Relaxed structures: amorphous Zr80Mg12Sr8 oxynitride with 6% N

A learned potential made each cell by melting and quenching, and DFT then relaxed it at 0 K.

A cell of the glass, with its volume free (Mg4N4O59Sr3Zr29), relaxed in r2SCAN+rVV10:
99
Lattice="10.8874 0 0 0 10.8874 0 0 0 10.8874" pbc="T T T"
O 8.253 5.834 0.003
O 5.194 0.164 0.154
O 4.701 5.484 0.215
N 4.594 2.857 0.437
O 9.636 0.958 0.643
Zr 8.411 7.903 0.695
N 1.826 0.156 0.825
O 7.592 3.464 0.897
O 1.625 8.246 0.858
O 2.11 2.771 1.048
O 10.257 3.448 1.022
O 6.171 8.085 1.107
O 10.433 6.542 1.245
Zr 4.36 7.225 1.268
Zr 3.739 1.13 1.432
Zr 0.386 1.685 1.591
O 2.55 5.411 1.585
Sr 7.285 0.226 1.653
Zr 5.814 3.951 1.796
Zr 9.049 4.953 1.825
O 8.698 9.208 2.243
O 3.781 9.994 2.286
O 8.106 6.688 2.387
Zr 1.754 9.629 2.482
O 5.433 5.98 2.584
Zr 1.047 6.542 2.579
O 5.736 1.934 2.676
Mg 2.555 3.694 2.766
O 3.207 7.612 3.091
O 0.317 0.267 3.198
O 3.142 1.586 3.326
O 7.71 4.195 3.34
O 10.581 5.205 3.378
O 0.41 8.274 3.435
O 6.202 9.787 3.438
O 4.397 3.972 3.477
O 0.887 2.773 3.592
Zr 7.272 8.043 3.582
Mg 9.934 9.703 3.703
O 2.157 5.333 4.149
Zr 4.161 5.958 4.206
Zr 4.384 9.422 4.203
Zr 4.969 2.219 4.531
O 2.283 10.067 4.474
O 5.382 7.659 4.605
Zr 1.745 1.176 4.831
O 8.613 8.909 4.837
Zr 0.711 4.248 4.969
O 7.889 6.587 5.068
O 4.846 0.297 5.227
Zr 7.933 4.6 5.282
O 3.174 2.695 5.612
O 6.246 3.305 5.696
O 9.947 5.059 5.847
Zr 9.747 7.538 5.86
O 4.423 5.435 6.111
O 10.636 9.501 6.212
O 0.525 2.288 6.32
O 0.987 7.225 6.353
O 3.679 8.953 6.427
O 8.713 2.952 6.514
O 2.231 0.341 6.695
Sr 6.201 7.541 6.849
O 1.598 4.454 6.936
Zr 1.561 9.151 6.874
Zr 4.484 10.718 7.218
Zr 3.838 3.84 7.267
O 7.318 5.242 7.329
O 5.023 1.873 7.517
O 8.694 7.747 7.452
Zr 10.268 3.698 7.617
Zr 7.051 3.084 7.754
Zr 1.625 6.13 8.091
N 6.046 9.882 8.081
Zr 1.524 1.387 8.294
O 10.453 5.683 8.293
O 3.507 5.477 8.624
Sr 9.093 9.959 8.575
O 5.45 3.888 8.754
O 1.68 8.095 8.781
O 0.844 10.431 8.807
Zr 8.522 6.188 8.918
O 10.689 2.248 9.03
O 2.795 2.868 8.96
O 8.69 3.972 8.964
O 3.391 0.2 9.058
Mg 5.359 5.728 9.333
O 6.567 7.237 9.259
N 7.252 1.73 9.385
Zr 5.194 1.748 9.662
O 9.617 7.866 9.898
O 1.397 5.501 10.035
Zr 5.896 9.198 9.979
Zr 2.286 9.626 10.188
O 3.982 8.417 10.423
Zr 8.87 2.536 10.472
Mg 0.419 7.128 10.524
O 7.744 9.628 10.576
Zr 2.931 4.337 10.675

A cell of the glass, with its volume free (Mg5N4O60Sr3Zr29), relaxed in r2SCAN+rVV10:
101
Lattice="10.8548 0 0 0 10.8548 0 0 0 10.8548" pbc="T T T"
O 1.366 0.061 0.05
O 0.162 5.644 0.207
O 2.54 2.655 0.328
Zr 3.113 9.336 0.394
O 1.352 8.023 0.47
O 8.142 6.397 0.559
O 3.064 5.663 0.691
O 10.636 2.592 0.83
O 3.806 0.367 0.969
O 5.404 3.818 1.17
O 8.369 9.04 1.271
Zr 10.702 9.465 1.255
Zr 7.357 4.697 1.471
Zr 1.947 1.182 1.78
O 8.173 2.836 1.786
N 4.118 8.41 1.93
Sr 6.086 10.296 1.874
Zr 0.444 6.223 2.136
O 1.802 9.905 2.21
Zr 4.148 6.49 2.336
O 10.26 0.171 2.396
O 6.243 6.295 2.362
Zr 8.234 7.407 2.45
Zr 10.064 3.347 2.644
O 10.286 7.916 2.579
N 9.163 5.366 2.735
Mg 5.016 2.905 2.82
O 3.364 1.899 3.227
O 0.907 4.575 3.182
O 2.07 7.039 3.198
O 0.84 2.077 3.419
O 5.908 1.249 3.512
O 3.82 4.47 3.531
Zr 2.699 9.009 3.796
O 6.371 3.83 4.079
O 7.431 8.368 4.076
O 9.319 2.443 4.249
O 4.579 9.661 4.25
Zr 10.406 0.549 4.38
Zr 2.249 3.386 4.351
O 4.25 6.873 4.518
O 1.843 10.791 4.665
Zr 7.33 2.075 4.811
O 8.382 0.264 4.897
Zr 4.407 0.747 4.947
Mg 2.298 6.475 5.123
Zr 5.111 5.002 5.186
Zr 5.8 8.137 5.258
Sr 8.824 5.49 5.55
O 10.449 9.6 5.474
O 6.527 6.276 5.646
O 2.239 8.354 5.731
O 0.397 6.371 5.791
N 3.018 2.1 5.864
O 5.841 1.472 6.123
N 2.688 4.717 6.102
O 10.738 3.819 6.258
Zr 8.432 9.6 6.296
O 6.443 9.598 6.399
O 10.721 1.181 6.464
O 7.948 3.172 6.478
Zr 1.828 0.561 6.676
O 9.119 7.772 6.663
O 3.725 10.487 6.718
Zr 0.261 8.116 6.78
O 5.259 4.082 6.99
Zr 0.882 5.113 7.364
O 4.978 7.769 7.443
Zr 9.652 2.583 7.51
Zr 3.414 3.283 7.482
Zr 3.225 8.79 7.84
O 2.043 7.078 7.902
O 1.215 9.748 7.883
O 8.106 5.224 8.02
O 8.395 10.288 8.174
Sr 5.916 0.32 8.294
O 2.035 1.831 8.403
Zr 6.758 3.878 8.39
O 10.745 6.673 8.637
O 7.758 2.187 8.765
O 10.457 4.078 8.799
O 2.34 4.563 9.045
O 4.63 2.607 9.197
Zr 5.74 7.317 9.247
O 7.791 7.502 9.179
O 10.209 1.578 9.312
O 3.62 10.199 9.315
Mg 0.278 10.749 9.291
O 5.469 5.284 9.6
Zr 9.143 5.834 9.657
O 3.595 7.706 9.803
Mg 3.203 1.147 9.954
Mg 0.841 2.977 9.992
Zr 1.777 6.563 9.951
Zr 8.091 9.391 10.029
O 6.01 9.073 10.21
O 10.11 9.389 10.195
O 7.966 4.086 10.392
Zr 4.013 4.066 10.634
Zr 8.7 2.083 10.686
O 7.609 0.444 10.837

A cell of the glass, with its volume free (Mg4N4O61Sr3Zr30), relaxed in r2SCAN+rVV10:
102
Lattice="10.7836 0 0 0 10.7836 0 0 0 10.7836" pbc="T T T"
O 6.519 4.519 0.309
O 5.572 7.226 0.303
O 3.615 5.285 0.533
O 2.468 0.4 0.637
Zr 0.133 2.036 0.745
Mg 0.061 5.03 0.901
Zr 6.696 0.155 1.027
O 1.527 3.51 0.999
Zr 3.158 7.125 1.011
O 8.236 7.361 1.296
O 9.767 9.975 1.311
Zr 7.837 3.174 1.36
Mg 4.918 4.155 1.408
O 1.582 8.673 1.391
Zr 10.143 8.056 1.523
O 9.895 3.5 1.941
Mg 6.288 7.998 1.935
O 8.078 1.287 2.037
O 4.987 0.332 2.225
Zr 3.085 10.214 2.347
O 4.268 8.45 2.357
O 7.305 9.605 2.419
O 10.639 6.168 2.529
O 0.195 1.055 2.574
O 6.049 2.987 2.646
O 7.894 4.783 2.601
O 2.531 6.685 2.974
Zr 9.151 10.592 3.051
O 4.645 5.088 3.181
Sr 2.406 4.18 3.346
O 3.047 1.632 3.541
O 6.361 6.882 3.49
N 9.946 8.602 3.669
Zr 9.616 4.503 3.828
Zr 5.332 1.531 3.945
Mg 8.164 7.463 3.873
O 2.004 9.942 3.998
Zr 4.396 7.085 4.095
Zr 6.447 4.7 4.157
Zr 0.954 7.354 4.189
Zr 1.233 1.156 4.38
O 0.454 3.112 4.563
O 7.099 0.635 4.664
O 8.261 3.199 4.805
O 8.346 5.752 4.843
O 9.956 0.418 4.992
O 0.355 5.572 4.992
O 4.917 8.741 5.135
O 5.277 3.103 5.258
O 2.838 6.895 5.492
O 7.861 8.569 5.501
O 4.623 0.59 5.677
O 5.407 5.813 5.74
O 0.698 8.304 5.907
Zr 6.345 9.896 5.875
O 2.801 4.016 6.042
Zr 9.785 9.289 5.992
Zr 8.665 1.752 6.18
O 2.002 1.255 6.324
Zr 0.776 4.262 6.489
Sr 2.86 9.335 6.635
Zr 3.893 2.263 6.67
Zr 3.766 5.805 6.981
Sr 7.697 6.542 7.003
N 10.293 2.645 7.167
N 8.156 10.687 7.248
O 10.754 10.457 7.513
O 10.102 5.31 7.616
O 9.556 8.089 7.791
O 5.661 9.807 7.798
O 7.686 2.502 8
O 4.289 7.448 7.972
O 1.847 5.376 8.077
Zr 0.923 1.396 8.206
N 5.121 1.793 8.288
O 2.657 2.528 8.543
O 4.415 4.569 8.516
O 1.567 8.244 8.555
Zr 6.796 0.599 8.677
Zr 9.308 3.748 8.824
O 7.459 4.895 8.779
Zr 0.3 6.767 8.84
O 2.561 10.762 8.783
Zr 9.45 9.756 8.988
O 7.155 7.662 9.115
Zr 5.966 3.519 9.252
Zr 5.252 8.439 9.366
O 0.524 3.175 9.551
O 0.114 0.409 9.941
Zr 3.845 1.144 9.893
Zr 2.498 4.241 9.91
O 7.859 10.329 10.118
O 9.523 5.549 10.248
O 10.466 8.372 10.22
Zr 1.598 9.492 10.169
O 5.289 10.449 10.259
O 3.423 8.576 10.403
O 9.1 2.619 10.545
Zr 7.501 6.287 10.506
O 6.587 1.933 10.625
O 1.37 6.129 10.599
O 4.129 2.98 10.678

A cell of the glass, with its volume free (Mg4N4O61Sr3Zr30), relaxed in r2SCAN+rVV10:
102
Lattice="10.8998 0 0 0 10.8998 0 0 0 10.8998" pbc="T T T"
O 8.368 5.225 0.159
Zr 3.886 8.438 0.159
O 7.831 0.277 0.281
O 2.94 3.934 0.475
Sr 2.762 1.134 0.636
Zr 9.533 6.907 0.683
Zr 4.444 5.292 0.874
O 8.199 8.342 0.884
N 2.315 9.457 0.955
O 0.371 7.753 1.198
N 5.611 9.673 1.254
Zr 9.587 0.9 1.448
Zr 6.093 0.791 1.576
O 4.143 7.14 1.807
O 0.607 1.679 1.909
Sr 0.854 4.083 1.942
O 8.77 2.698 2.026
Zr 7.734 4.437 2.211
O 6.255 5.81 2.195
Zr 6.43 7.907 2.153
O 9.283 5.84 2.482
O 4.2 1.135 2.592
O 6.254 2.808 2.591
Zr 1.309 8.917 2.736
O 10.473 10.372 2.736
O 7.882 0.31 2.844
O 3.958 4.587 2.823
O 7.871 8.185 3.73
Zr 4.251 2.768 3.766
Zr 4.009 6.407 3.822
Zr 0.836 1.126 3.926
O 2.088 2.827 3.878
O 2.439 7.735 3.944
O 5.323 8.035 3.89
O 2.077 10.492 3.85
O 0.441 5.166 4.008
O 10.605 8.165 4.019
Zr 7.688 1.99 4.111
Zr 9.116 9.727 4.228
O 9.788 1.836 4.281
O 7.836 4.146 4.266
Zr 9.844 6.395 4.445
Sr 4.381 10.121 4.498
O 5.7 1.515 4.736
O 2.768 5.473 5.265
O 5.348 5.824 5.267
Mg 6.593 7.412 5.317
O 10.682 10.67 5.421
O 7.97 0.08 5.456
Zr 1.21 4.054 5.552
O 8.252 6.367 5.805
O 3.932 3.122 5.9
Mg 1.884 7.215 5.87
O 10.022 3.94 6.007
N 1.183 1.801 6.198
O 7.83 2.398 6.24
O 0.053 6.611 6.329
O 8.972 8.749 6.289
Zr 9.87 1.765 6.388
Zr 8.025 4.467 6.428
O 2.811 9.166 6.355
Mg 5.75 2.302 6.484
O 5.8 9.038 6.469
Zr 1.19 10.237 6.815
Zr 4.233 5.186 6.896
Zr 7.498 9.867 7.1
O 6.187 4.061 7.377
O 1.861 4.233 7.489
O 2.955 6.718 7.466
Zr 2.81 2.265 7.654
Zr 9.706 7.437 7.687
Zr 4.152 8.32 7.846
N 5.449 6.672 7.936
O 9.681 0.438 8.002
O 4.724 1.564 7.969
O 0.277 8.933 8.004
O 10.222 2.885 8.232
O 8.636 5.462 8.295
O 1.944 0.355 8.384
O 3.919 3.934 8.681
O 7.807 8.203 8.725
O 7.035 10.827 8.75
Zr 0.234 1.292 9.252
O 7.621 2.915 9.347
Zr 6.751 6.23 9.284
Zr 5.619 2.88 9.351
O 2.627 8.567 9.353
Mg 8.31 1.132 9.468
O 1.817 2.554 9.534
O 5.023 9.266 9.47
Zr 2.151 4.723 9.626
Zr 9.401 4.001 9.698
O 10.271 7.38 9.73
Zr 0.871 8.854 10.255
Zr 6.899 9.405 10.31
O 5.802 4.654 10.418
O 0.251 4.826 10.469
O 3.228 6.303 10.452
O 9.81 2.115 10.608
O 10.853 10.655 10.619
O 5.228 1.648 10.892
O 6.04 7.351 10.851

A cell of the glass, with its volume free (Mg5N4O62Sr3Zr30), relaxed in r2SCAN+rVV10:
104
Lattice="10.9189 0 0 0 10.9189 0 0 0 10.9189" pbc="T T T"
Sr 8.289 8.727 0.128
Zr 2.258 9.379 0.078
O 1.674 5.407 0.389
Zr 8.649 4.97 0.512
O 6.106 9.79 0.456
Zr 0.303 6.984 0.58
Zr 3.085 1.511 0.847
Mg 6.362 2.859 0.837
Zr 3.525 4.842 0.94
O 7.13 6.316 0.888
O 10.095 2.392 0.991
O 10.461 5.049 1.501
O 4.513 6.569 1.468
N 1.767 8.018 1.576
O 1.666 10.909 1.579
O 1.743 3.023 1.876
O 5.071 3.883 1.943
O 9.875 7.926 1.877
O 9.904 0.186 2.083
O 7.781 3.799 2.081
O 6.664 1.4 2.256
Zr 5.864 10.377 2.343
Mg 0.533 1.62 2.599
Zr 8.674 2.02 2.555
O 4.007 9.503 2.629
Zr 6.189 5.689 2.703
Zr 0.179 9.434 2.673
O 3.952 1.204 2.791
O 2.785 5.438 3.025
Zr 3.311 7.607 2.956
O 7.537 9.523 2.991
Zr 0.749 4.623 3.258
Mg 8.58 7.847 3.281
Mg 5.191 2.584 3.498
O 7.865 6.114 3.583
O 5.468 7.377 3.618
O 10.239 2.977 3.795
O 0.989 0.44 4.017
O 1.776 8.915 3.972
Zr 2.806 10.767 3.962
N 0.319 6.272 4.235
O 9.834 9.038 4.311
O 8.331 1.276 4.415
O 5.162 4.609 4.399
O 5.635 10.087 4.759
O 1.836 3.791 4.914
Zr 8.214 10.155 5.018
Zr 3.236 5.253 5.105
N 3.341 7.346 5.198
O 5.44 2.138 5.473
Sr 9.124 5.712 5.488
Zr 1.106 7.594 5.586
Zr 5.333 8.055 5.553
Zr 9.661 2.175 5.832
O 7.565 8.249 5.826
O 3.198 0.121 5.946
O 7.903 3.677 6.12
O 9.608 0.13 6.228
Zr 5.917 4.023 6.226
Zr 5.239 0.345 6.481
O 0.655 1.827 6.536
O 1.766 5.832 6.677
O 5.953 6.334 6.699
O 1.031 9.365 6.746
O 7.191 10.789 6.84
O 10.449 4.162 6.926
O 3.849 4.251 6.892
Zr 1.618 3.57 7.024
O 10.467 7.246 7.112
O 5.066 9.104 7.371
Zr 1.715 0.298 7.472
O 8.959 2.056 7.843
Zr 7.475 7.51 7.767
O 2.764 2.067 8.031
O 8.408 5.735 7.995
O 6.135 3.367 8.15
Zr 8.711 0.088 8.178
Sr 3.355 6.504 8.417
O 5.014 0.688 8.477
Zr 8.17 3.729 8.471
Zr 10.694 5.683 8.46
Zr 0.133 8.841 8.547
O 8.892 8.929 8.462
O 10.747 0.06 8.628
O 1.332 4.373 8.893
O 2.138 9.845 8.941
Zr 4.385 2.814 9.105
O 1.049 7.149 9.361
O 6.458 7.981 9.401
Zr 5.044 9.736 9.547
O 9.868 4.123 9.758
O 4.559 5.131 10.056
O 8.562 0.295 10.197
O 3.896 8.206 10.171
O 9.552 6.581 10.26
O 1.195 1.559 10.441
O 7.434 3.729 10.362
O 2.923 3.241 10.607
Mg 5.485 6.838 10.71
O 4.971 1.996 10.797
Zr 0.744 3.536 10.841
N 0.073 9.303 10.767
O 3.732 10.77 10.834
Zr 10.471 0.412 10.86

A cell of the glass, with its volume free (Mg4N4O61Sr3Zr30), relaxed in r2SCAN+rVV10:
102
Lattice="10.9621 0 0 0 10.9621 0 0 0 10.9621" pbc="T T T"
Zr 9.537 6.709 0.072
Mg 2.133 9.423 0.276
O 9.85 2.926 0.432
Zr 6.795 4.777 0.435
O 2.261 7.278 0.552
O 7.732 7.435 0.562
O 9.172 10.061 0.724
N 6.796 0.369 0.76
Zr 8.87 1.167 0.79
Zr 4.287 6.937 0.852
O 10.899 8.292 0.869
O 5.959 2.926 1.028
O 5.262 8.737 1.188
Zr 3.849 3.494 1.308
Zr 7.256 9.193 1.514
O 10.676 5.663 1.588
O 8.03 4.691 2.017
O 3.095 5.249 1.951
Mg 9.804 3.962 2.067
O 5.701 5.907 2.121
O 1.82 9.912 2.128
O 10.598 0.891 2.158
O 2.222 2.657 2.336
Zr 1.177 6.796 2.333
Zr 10.699 9.762 2.375
O 4.096 0.604 2.472
Zr 6.055 1.429 2.583
O 8.185 1.755 2.671
O 3.502 7.673 2.838
O 6.275 10.297 3.011
O 4.906 3.228 3.21
O 7.707 7.703 3.211
Zr 4.313 9.565 3.235
Zr 2.087 0.708 3.272
Zr 7.307 5.728 3.573
O 0.055 8.083 3.571
O 10.412 3.301 3.8
N 8.878 10.079 3.793
Zr 3.882 5.911 3.879
Zr 9.733 1.09 4.031
Zr 1.502 3.687 4.035
N 1.615 5.757 4.068
O 0.394 10.808 4.25
O 3.004 10.374 4.543
O 7.552 3.871 4.713
Zr 9.272 8.01 4.708
O 6.055 1.363 4.774
O 9.124 5.926 4.764
O 5.693 5.613 4.855
O 1.914 1.894 4.965
O 5.245 9.309 5.012
Zr 7.027 10.272 4.956
O 3.438 4.242 5.124
Zr 5.563 3.41 5.216
O 3.361 6.968 5.597
Zr 9.415 4.017 5.724
O 7.565 8.522 5.83
O 9.89 1.856 5.952
O 0.738 4.027 6.042
Sr 1.596 9.06 6.102
Zr 2.111 5.569 6.34
Sr 4.114 0.587 6.516
O 10.08 8.375 6.501
Mg 0.865 2.123 6.748
Sr 5.455 7.482 6.728
O 7.731 10.945 6.771
O 4.812 2.935 7.055
O 7.949 3.187 7.168
O 1.175 6.967 7.42
O 9.779 4.849 7.59
O 8.064 6.81 7.638
O 3.735 9.323 7.56
Zr 8.802 1.399 7.81
Mg 10.185 6.766 7.798
Zr 8.267 8.927 7.761
O 2.167 1.2 7.893
O 5.738 5.404 7.89
Zr 7.715 4.952 8.29
O 2.909 5.236 8.265
O 10.592 2.295 8.435
O 9.594 10.483 8.475
O 5.381 0.483 8.726
Zr 4.554 4.078 8.71
O 6.523 8.914 8.686
Zr 4.649 9.551 9.225
O 9.544 7.967 9.344
Zr 2.035 6.892 9.359
O 1.343 8.796 9.43
O 6.433 3.609 9.571
O 8.141 1.559 9.746
Zr 10.642 3.82 9.746
Zr 2.188 1.346 9.827
O 0.295 5.879 9.796
O 4.027 7.576 9.819
Zr 10.556 9.643 9.989
Zr 6.081 1.561 10.191
N 8.56 5.077 10.198
O 4.009 2.489 10.322
O 1.502 3.235 10.296
O 3.384 10.666 10.431
O 0.715 0.188 10.685
O 4.693 5.085 10.827
